Relaxed structures: amorphous As5Te58S37

A learned potential made each cell by melting and quenching, and DFT then relaxed it at 0 K.

A cell of the glass, with its volume free (As4S37Te58), relaxed in r2SCAN+rVV10:
99
Lattice="14.7792 0 0 0 14.7792 0 0 0 14.7792" pbc="T T T"
S 2.847 11.454 0.319
S 9.183 3.743 0.549
Te 0.924 14.768 0.468
S 7.646 0.984 0.811
Te 14.173 5.99 0.754
Te 5.932 6.082 0.813
Te 3.552 8.066 1.107
Te 7.894 9.968 1.318
S 1.873 10.068 1.434
S 10.346 13.572 1.704
Te 12.138 11.984 1.819
Te 5.107 12.173 1.771
S 9.966 8.701 1.962
Te 12.972 1.482 2.111
S 9.27 6.812 2.141
Te 2.844 3.926 2.273
Te 1.646 6.49 2.497
Te 4.671 1.2 2.709
Te 13.26 4.81 3.043
S 6.94 13.558 2.992
Te 14.03 9.065 3.177
Te 8.974 12.361 3.356
Te 6.478 3.197 3.501
S 11.011 1.732 3.746
Te 0.262 1.343 3.914
S 12.839 12.76 4.061
Te 0.384 13.269 4.178
Te 8.548 6.36 4.425
Te 12.398 7.195 4.376
S 6.213 9.751 4.404
Te 5.909 7.319 4.638
S 3.713 13.155 4.867
Te 3.552 4.075 5.034
S 0.283 10.138 5.046
As 2.584 9.807 5.059
Te 3.459 0.927 5.256
S 11.737 0.973 5.45
S 2.845 7.664 5.417
Te 8.213 2.333 5.55
Te 9.925 9.565 6.201
Te 7.35 10.802 6.261
Te 1.257 4.232 6.564
Te 12.765 2.912 6.736
S 12.451 8.781 7.096
Te 11.216 12.136 7.093
S 2.445 10.546 7.236
Te 3.932 12.498 7.182
Te 0.88 6.903 7.27
Te 6.109 8.025 7.686
Te 6.59 2.159 7.768
S 13.05 13.813 7.76
S 12.918 10.547 7.865
Te 10.341 2.353 8.019
Te 5.594 5.272 7.971
Te 10.152 6.781 7.993
S 6.553 14.468 8.044
S 8.567 14.038 8.121
Te 2.405 14.476 8.34
Te 13.574 5.538 8.729
Te 9.611 4.559 9.575
Te 3.388 2.164 9.866
Te 9.466 10.098 10.04
S 9.136 13.329 9.953
As 12.839 13.869 9.966
Te 6.024 11.395 10.238
S 13.836 1.107 10.331
S 14.773 12.543 10.285
S 0.262 4.486 10.448
Te 6.234 8.497 10.487
Te 3.554 5.087 10.585
Te 6.368 4.89 10.703
S 0.017 8.748 10.698
S 12.138 2.05 10.935
Te 10.67 7.754 10.925
Te 3.435 11.908 10.944
S 3.953 8.178 11.008
As 9.146 0.324 11.463
Te 13.19 10.38 11.594
S 0.896 13.298 11.93
S 14.65 5.385 12.217
S 7.012 14.734 12.276
Te 3.778 1.293 12.436
Te 1.092 7.577 12.477
Te 8.413 10.867 12.515
S 3.195 4.966 13.025
S 11.757 8.921 12.963
Te 3.504 9.951 12.952
Te 11.846 5.149 13.238
S 10.307 14.279 13.188
Te 10.917 11.793 13.285
Te 12.326 2.489 13.393
Te 1.36 2.124 13.621
Te 5.339 3.995 13.749
S 9.412 5.152 13.911
Te 14.253 12.709 13.91
S 8.042 2.394 14.145
Te 7.162 8.164 14.07
As 7.478 13.789 14.275
S 5.23 13.485 14.498

A cell of the glass, with its volume free (As6S37Te58), relaxed in r2SCAN+rVV10:
101
Lattice="14.7531 0 0 0 14.7531 0 0 0 14.7531" pbc="T T T"
Te 9.969 4.611 0.075
Te 12.74 0.428 0.176
Te 5.476 1.924 0.224
Te 13.247 5.939 0.394
Te 9.362 9.144 0.631
Te 0.078 3.67 0.911
S 9.943 0.764 1.118
S 9.5 11.515 1.121
S 3.901 0.217 1.262
Te 6.154 10.033 1.435
S 3.466 4.535 1.469
Te 0.933 9.045 1.781
Te 6.447 5.565 1.934
S 13.194 12.14 1.892
S 1.671 5.203 2.043
Te 9.228 6.344 2.277
S 4.444 8.573 2.324
As 11.116 2.208 2.392
Te 0.505 13.26 2.412
Te 7.957 14.456 2.407
Te 6.997 2.314 2.457
Te 13.292 9.805 2.784
Te 12.243 6.445 2.878
Te 5.025 13.603 2.892
S 1.642 1.621 3.447
Te 10.169 11.788 3.499
Te 2.77 10.111 3.676
S 11.934 0.646 3.874
S 9.669 2.941 4.086
Te 3.767 2.647 4.188
Te 5.488 6.74 4.234
S 13.941 3.415 4.477
S 10.524 8.558 4.732
Te 8.289 10.042 4.763
Te 1.085 12.346 4.922
S 0.357 1.714 4.979
Te 4.353 0.222 5.363
As 10.981 1.788 5.547
S 6.403 4.759 5.506
Te 6.664 12.384 5.65
Te 12.975 12.695 5.744
As 1.912 6.23 5.923
S 12.681 3.376 6.033
Te 10.08 6.566 5.974
S 0.658 8.129 6.171
S 10.374 13.123 6.21
Te 4.487 11.066 6.712
As 13.678 6.658 6.788
Te 12.95 10.305 7.073
S 3.693 6.903 7.211
Te 8.173 1.316 7.292
Te 4.796 4.657 7.346
S 0.538 5.169 7.421
Te 7.388 8.16 7.389
Te 5.471 1.472 7.905
S 2.47 1.821 8.054
Te 9.623 11.989 8.154
Te 10.236 7.752 8.44
Te 1.557 14.379 8.644
Te 10.818 3.443 8.82
S 12.899 7.306 8.806
Te 2.18 9.467 8.849
Te 5.735 9.808 8.864
S 6.286 5.213 9.059
Te 14.581 11.042 9.186
Te 8.657 14.406 9.521
Te 11.828 0.39 9.554
Te 2.661 3.595 9.825
Te 14.482 0.893 10.283
Te 11.934 12.405 10.366
Te 12.59 4.817 10.484
Te 5.376 2.896 10.613
S 1.173 6.388 10.679
S 2.823 10.774 10.811
Te 9.117 3.802 11.116
S 3.193 6.146 11.086
Te 7.365 7.713 11.092
S 7.858 1.762 11.21
S 11.046 9.331 11.301
Te 8.779 10.294 11.507
Te 5.114 13.571 11.574
S 4.18 0.999 11.787
S 12.998 3.034 12.162
S 0.19 6.727 12.406
Te 9.369 13.204 12.475
As 0.343 13.353 12.478
S 11.157 7.793 12.625
S 12.95 12.734 12.635
As 2.659 9.394 12.654
Te 0.02 9.202 12.855
Te 11.017 2.043 13.171
Te 1.703 3.306 13.353
Te 3.402 5.438 13.747
Te 6.506 7.413 13.676
Te 6.902 13.408 13.666
Te 7.408 4.335 13.757
S 5.683 9.82 13.839
S 0.252 0.377 13.998
S 2.746 11.199 14.052
S 0.761 11.708 14.152
S 11.628 8.642 14.44

A cell of the glass, with its volume free (As4S37Te58), relaxed in r2SCAN+rVV10:
99
Lattice="14.6218 0 0 0 14.6218 0 0 0 14.6218" pbc="T T T"
Te 3.491 1.74 0.138
Te 6.336 1.709 0.133
Te 12.309 4.178 0.074
Te 9.552 1.541 0.222
S 5.965 4.579 0.172
Te 13.406 14.158 0.237
Te 1.297 8.695 0.432
S 8.072 9.667 0.37
As 10.118 12.367 0.624
S 12.413 12.114 1.026
Te 5.109 12.58 0.964
S 1.845 11.099 1.158
Te 9.717 4.088 1.421
Te 4.196 7.703 1.361
S 10.147 0.365 2.192
Te 13.957 5.127 2.205
Te 2.558 14.396 2.271
Te 12.675 1.036 2.469
Te 6.841 4.727 2.615
Te 0.914 1.989 2.737
Te 8.033 8.925 2.792
Te 4.273 3.555 2.961
Te 2.933 5.975 3.148
Te 11.691 8.861 3.055
As 0.624 11.08 3.114
Te 5.399 9.467 3.243
S 6.932 13.324 3.906
S 2.043 9.396 4.053
S 1.569 12.834 4.13
Te 11.12 11.322 4.221
Te 12.763 3.835 4.368
S 5.125 13.015 4.81
As 7.918 0.637 4.904
S 9.328 3.294 5.033
S 7.397 3.894 5.133
Te 10.848 5.641 5.165
Te 12.868 7.704 5.235
Te 2.067 3.043 5.425
S 9.734 14.15 5.706
Te 13.319 11.207 5.846
Te 14.025 13.95 5.977
Te 4.703 1.195 6.125
S 2.106 9.631 6.08
Te 7.28 6.468 6.158
S 5.304 11.615 6.232
S 8.623 9.847 6.42
S 6.904 0.559 6.912
Te 10.862 1.348 6.872
Te 3.923 6.541 6.948
Te 14.593 2.202 7.129
S 7.091 8.764 7.205
Te 1.303 7.618 7.306
Te 3.995 3.778 7.624
S 10.313 9.541 7.566
S 12.43 14.356 7.794
Te 2.328 13.416 7.851
S 8.634 5.597 8.072
S 12.994 5.248 8.161
S 8.032 3.728 8.577
S 10.867 11.218 8.608
Te 5.028 12.863 8.703
S 0.269 5.259 8.921
Te 0.916 11.284 9.043
S 7.772 12.127 9.163
Te 1.331 1.33 9.429
Te 4.718 9.952 9.417
Te 12.745 8.485 9.514
S 11.839 6.229 9.551
S 9.932 0.029 9.984
Te 5.227 6.92 10.028
Te 7.448 10.069 10.502
As 7.223 4.19 10.681
S 14.231 12.401 10.758
Te 5.069 2.636 10.931
S 6.401 0.499 10.956
Te 11.813 1.034 10.972
Te 2.931 5.304 10.977
Te 10.525 10.692 10.983
Te 0.225 3.554 11.051
S 4.997 13.679 11.189
Te 0.154 8.052 11.288
Te 10.761 3.634 11.516
Te 8.735 12.925 11.471
Te 3.042 10.741 11.643
S 8.564 2.763 11.927
Te 2.222 0.457 12.503
S 10.186 6.899 12.504
Te 6.237 7.748 12.537
S 0.3 1.824 13.035
Te 0.562 12.048 12.982
Te 13.677 9.549 13.369
S 10.378 13.627 13.407
Te 4.942 10.508 13.74
Te 2.845 5.361 13.806
Te 7.905 5.86 13.755
S 0.633 6.147 14.154
Te 11.627 6.976 14.35
S 9.96 10.141 14.43
S 6.751 13.851 14.441

A cell of the glass, with its volume free (As4S37Te58), relaxed in r2SCAN+rVV10:
99
Lattice="14.7413 0 0 0 14.7413 0 0 0 14.7413" pbc="T T T"
S 13.706 0.971 0.656
Te 3.284 5.458 0.653
Te 8.897 12.25 0.707
Te 8.207 3.932 1.237
As 2.113 10.977 1.265
Te 2.391 1.816 1.546
Te 13.21 11.836 1.685
S 0.509 0.229 1.766
Te 12.361 2.569 1.974
S 1.907 8.87 2.065
Te 7.449 7.886 2.185
S 4.11 11.569 2.193
Te 7.019 13.253 2.418
Te 10.193 7.333 2.494
Te 0.57 4.941 2.559
Te 5.777 3.973 2.705
Te 10.985 10.837 2.94
Te 10.575 0.681 2.997
Te 3.978 7.868 3.027
Te 9.985 4.625 3.287
Te 3.197 13.425 3.436
Te 14.119 7.237 3.597
Te 6.537 6.091 4.346
Te 2.522 4.556 4.533
Te 12.408 13.831 4.484
S 2.338 2.149 4.722
Te 14.738 0.768 4.754
Te 8.333 13.071 4.834
S 5.883 10.461 4.989
Te 8.066 9.294 5.07
Te 12.276 9.516 5.092
S 4.386 9.109 5.176
Te 12.246 5.941 5.352
S 13.175 3.771 5.484
Te 8.586 1.035 5.604
Te 1.524 10.468 5.762
Te 3.335 12.948 6.205
Te 4.693 0.939 6.303
S 5.839 4.602 6.583
Te 13.743 11.392 6.557
Te 11.495 0.712 7.077
S 9.152 9.633 7.332
S 10.211 11.374 7.257
S 8.831 6.272 7.521
S 0.039 7.34 7.512
Te 14.324 0.916 7.579
Te 14.3 3.71 7.694
Te 8.451 3.873 7.754
Te 5.299 6.538 7.867
Te 6.933 0.612 7.96
Te 1.958 8.77 7.997
S 3.199 1.504 8.158
S 13.126 8.138 8.38
Te 6.653 12.326 8.44
S 10.743 3.804 8.815
S 7.527 6.876 8.955
Te 2.436 4.189 9.115
Te 9.316 12.709 9.2
S 10.922 1.836 9.262
S 1.008 12.512 9.252
Te 3.351 12.53 9.666
Te 12.523 13.384 9.888
Te 7.302 10.043 10.119
Te 3.925 0.486 10.34
S 10.805 8.475 10.255
As 12.75 7.098 10.42
S 5.332 8.455 10.433
Te 0.237 10.326 10.44
S 1.457 5.975 10.473
Te 4.862 3.617 10.566
Te 13.463 0.712 11.443
S 3.824 9.332 11.425
S 8.427 1.998 11.602
Te 9.622 5.261 11.618
Te 7.963 14.373 11.643
S 10.89 9.828 11.733
S 14.086 8.188 11.759
S 4.952 5.694 11.962
S 6.388 11.387 12.009
Te 13.347 11.722 12.34
As 1.827 4.821 12.416
S 10.112 13.733 12.6
S 6.979 2.837 12.875
Te 0.466 13.762 12.868
S 14.693 3.736 13.113
Te 8.366 7.231 13.091
Te 10.885 3.816 13.612
S 6.373 10.204 13.647
Te 4.375 14.608 13.578
As 4.285 9.136 13.67
S 1.866 6.625 13.793
S 2.847 10.841 13.839
S 2.665 1.552 13.878
S 5.367 5.438 13.897
Te 10.634 8.557 13.899
Te 13.12 5.351 14.058
Te 13.865 9.854 14.631
S 10.126 14.185 14.579
Te 6.544 1.325 14.696

A cell of the glass, with its volume free (As6S37Te58), relaxed in r2SCAN+rVV10:
101
Lattice="14.8321 0 0 0 14.8321 0 0 0 14.8321" pbc="T T T"
Te 6.31 11.192 0.018
Te 4.239 8.654 0.216
Te 11.283 12.942 0.207
S 12.752 7.621 0.252
As 1.397 12.658 0.893
S 9.064 6.194 1.228
S 14.186 0.487 1.317
Te 9.039 3.76 1.256
Te 13.716 9.59 1.373
S 1.35 0.09 1.529
Te 8.152 14.222 1.631
Te 5.46 3.865 1.744
Te 9.415 9.97 1.843
Te 2.83 4.598 1.97
As 7.032 6.84 2.016
Te 14.309 3.604 2.191
S 3.084 12.097 2.298
Te 1.683 8.474 3.095
S 7.698 8.752 3.057
Te 10.026 0.838 3.151
S 4.603 0.642 3.385
Te 11.632 9.232 3.35
Te 7.192 12.354 3.38
S 4.044 7.899 3.494
Te 13.778 5.912 3.552
Te 11.125 4.925 3.912
Te 13.767 12.362 3.869
Te 1.849 11.074 4.104
Te 11.019 13.231 4.102
As 14.544 0.106 4.393
S 2.093 2.819 4.525
Te 4.874 2.593 4.819
S 11.613 2.901 4.824
S 7.414 2.225 4.936
Te 5.135 13.612 4.89
S 1.72 14.254 5.294
Te 4.428 6.496 5.483
S 10.65 6.14 6.241
S 13.555 0.487 6.314
Te 5.249 10.625 6.303
Te 1.83 6.555 6.411
Te 1.306 3.753 6.531
S 7.688 2.976 6.788
Te 7.07 8.726 6.823
Te 10.932 13.911 6.824
Te 9.463 10.196 6.906
Te 8.392 12.806 7.242
Te 4.478 1.107 7.307
Te 0.729 13.655 7.408
S 2.915 12.382 7.524
Te 10.731 4.312 7.675
Te 12.971 11.089 7.675
S 14.733 9.451 7.917
Te 13.712 7.157 8.019
S 13.095 4.25 8.233
Te 7.464 1.061 8.37
Te 3.731 3.531 8.539
S 1.244 0.873 8.68
S 5.722 8.014 9.062
S 9.828 1.531 9.205
As 13.938 0.825 9.514
S 10.084 7.508 9.573
Te 2.56 7.846 9.611
Te 3.208 11.908 9.861
Te 0.523 6.044 10.022
Te 7.796 4.807 10.145
Te 12.429 12.091 10.227
Te 9.81 9.843 10.334
S 14.403 13.597 10.411
Te 7.195 11.784 10.487
Te 4.059 14.363 10.642
Te 5.594 3.161 10.712
Te 12.674 3.91 10.836
S 6.504 14.082 10.919
Te 6.752 7.258 11.038
S 14.544 2.364 11.055
S 11.257 6.772 11.091
Te 9.946 0.475 11.349
S 2.508 8.655 11.899
S 13.756 9.121 11.907
Te 5.538 10.412 12.302
As 0.856 10.233 12.39
Te 4.055 4.99 12.465
S 8.209 1.568 12.599
S 10.077 6.661 12.751
Te 9.572 12.308 12.97
Te 8.847 3.888 13.142
Te 14.057 7.087 13.149
Te 9.794 9.402 13.141
Te 3.233 2.59 13.584
S 13.271 13.194 13.628
Te 12.102 3.796 13.839
As 13.824 0.544 13.894
S 2.78 12.995 13.916
S 11.762 1.403 14.386
S 14.447 4.006 14.627
S 1.157 9.763 14.552
Te 2.482 6.415 14.696
S 5.221 2.087 14.754
S 6.363 7.517 14.792
Te 4.931 13.643 14.754
